Relaxed surfaces of NdRhGe (Pnma)

Miller indices refer to the conventional cell with roughly a = 7.3 Å, b = 4.5 Å, c = 7.3 Å. A slab's termination, or an adsorbate's site, needn't be the most stable one. Unless it was free, the lattice is the bulk crystal's, which may come from another functional.

A (210) slab with H2O added as an adsorbate (16 Ge, 2 H, 16 Nd, 1 O and 16 Rh atoms), relaxed in r2SCAN with the first 24 atoms held:
51
Lattice="7.3098 0 0 0 11.5426 0 0 0 26.6" pbc="T T F"
Rh 0.702 0.568 7.139
Rh 2.952 6.339 7.139
Nd 1.746 3.841 7.205
Nd 1.909 9.612 7.205
Ge 3.022 1.096 7.473
Ge 0.633 6.868 7.473
Nd 5.84 2.009 8.243
Ge 4.548 4.749 8.189
Nd 5.125 7.78 8.243
Ge 6.417 10.52 8.189
Rh 6.816 5.399 9.126
Rh 4.149 11.17 9.126
Rh 3.158 2.757 9.509
Rh 0.497 8.529 9.509
Nd 1.326 0.399 10.025
Nd 2.329 6.17 10.025
Ge 0.735 3.426 10.152
Ge 2.92 9.197 10.152
Ge 4.498 1.182 11.035
Ge 6.466 6.953 11.035
Nd 5.019 4.228 11.285
Nd 5.945 9.999 11.285
Rh 6.811 1.948 11.917
Rh 4.154 7.719 11.917
Rh 0.498 4.944 12.179
Rh 3.159 10.72 12.18
Nd 2.3 2.662 12.813
Nd 1.365 8.44 12.816
Ge 2.808 5.704 13.047
Ge 0.847 11.486 13.069
Ge 6.574 3.475 13.943
Ge 4.391 9.249 13.958
Nd 4.993 0.728 14.089
Nd 5.986 6.511 14.07
Rh 4.147 4.158 14.604
Rh 6.822 9.929 14.581
Rh 3.179 7.25 14.935
Rh 0.505 1.506 14.97
Nd 1.47 4.904 15.845
Ge 2.757 2.147 15.921
Ge 0.867 7.919 15.88
Nd 2.204 10.636 15.891
Ge 6.72 0.024 16.645
Ge 4.305 5.825 16.619
Nd 5.584 3.065 16.886
Nd 5.366 8.855 16.929
Rh 4.408 0.63 16.973
Rh 6.605 6.36 16.989
H 2.354 8.513 17.894
O 3.02 9.213 18.108
H 2.759 9.63 18.939

A (210) slab with NH3 added as an adsorbate (16 Ge, 3 H, 1 N, 16 Nd and 16 Rh atoms), relaxed in r2SCAN with the first 24 atoms held:
52
Lattice="7.3098 0 0 0 11.5426 0 0 0 26.6" pbc="T T F"
Rh 0.702 0.568 7.139
Rh 2.952 6.339 7.139
Nd 1.746 3.841 7.205
Nd 1.909 9.612 7.205
Ge 3.022 1.096 7.473
Ge 0.633 6.868 7.473
Nd 5.84 2.009 8.243
Ge 4.548 4.749 8.189
Nd 5.125 7.78 8.243
Ge 6.417 10.52 8.189
Rh 6.816 5.399 9.126
Rh 4.149 11.17 9.126
Rh 3.158 2.757 9.509
Rh 0.497 8.529 9.509
Nd 1.326 0.399 10.025
Nd 2.329 6.17 10.025
Ge 0.735 3.426 10.152
Ge 2.92 9.197 10.152
Ge 4.498 1.182 11.035
Ge 6.466 6.953 11.035
Nd 5.019 4.228 11.285
Nd 5.945 9.999 11.285
Rh 6.811 1.948 11.917
Rh 4.154 7.719 11.917
Rh 0.5 4.945 12.181
Rh 3.157 10.715 12.183
Nd 2.292 2.664 12.819
Nd 1.364 8.437 12.826
Ge 2.812 5.709 13.058
Ge 0.84 11.486 13.057
Ge 6.575 3.473 13.945
Ge 4.401 9.241 13.956
Nd 4.981 0.729 14.074
Nd 5.988 6.507 14.076
Rh 4.152 4.141 14.593
Rh 6.822 9.931 14.563
Rh 0.485 1.493 14.971
Rh 3.173 7.261 14.962
Nd 1.468 4.898 15.849
Nd 2.185 10.664 15.839
Ge 2.749 2.153 15.923
Ge 0.893 7.924 15.925
Ge 4.298 5.783 16.62
Ge 6.669 11.534 16.624
Nd 5.581 3.038 16.886
Rh 4.358 0.579 16.96
Rh 6.608 6.338 16.978
Nd 5.35 8.799 16.962
H 2.656 8.348 18.411
N 3.494 8.709 18.874
H 3.225 9.556 19.365
H 3.739 8.015 19.576

A (210) slab (16 Ge, 16 Nd and 16 Rh atoms), relaxed in r2SCAN with the first 24 atoms held:
48
Lattice="7.3098 0 0 0 11.5426 0 0 0 26.6" pbc="T T F"
Rh 0.702 0.568 7.139
Rh 2.952 6.339 7.139
Nd 1.746 3.841 7.205
Nd 1.909 9.612 7.205
Ge 3.022 1.096 7.473
Ge 0.633 6.868 7.473
Nd 5.84 2.009 8.243
Ge 4.548 4.749 8.189
Nd 5.125 7.78 8.243
Ge 6.417 10.52 8.189
Rh 6.816 5.399 9.126
Rh 4.149 11.17 9.126
Rh 3.158 2.757 9.509
Rh 0.497 8.529 9.509
Nd 1.326 0.399 10.025
Nd 2.329 6.17 10.025
Ge 0.735 3.426 10.152
Ge 2.92 9.197 10.152
Ge 4.498 1.182 11.035
Ge 6.466 6.953 11.035
Nd 5.019 4.228 11.285
Nd 5.945 9.999 11.285
Rh 6.811 1.948 11.917
Rh 4.154 7.719 11.917
Rh 0.499 4.947 12.183
Rh 3.157 10.718 12.183
Nd 2.292 2.666 12.813
Nd 1.364 8.437 12.814
Ge 2.813 5.712 13.065
Ge 0.844 11.484 13.065
Ge 6.576 3.471 13.947
Ge 4.389 9.243 13.948
Nd 4.983 0.727 14.076
Nd 5.983 6.499 14.076
Rh 4.153 4.137 14.591
Rh 6.812 9.909 14.584
Rh 0.496 1.5 14.973
Rh 3.162 7.27 14.972
Ge 2.764 2.148 15.912
Nd 1.468 4.888 15.853
Ge 0.893 7.921 15.912
Nd 2.187 10.66 15.854
Ge 6.684 0.028 16.627
Ge 4.284 5.801 16.627
Nd 5.564 3.056 16.895
Nd 5.406 8.829 16.895
Rh 4.363 0.558 16.955
Rh 6.603 6.33 16.957
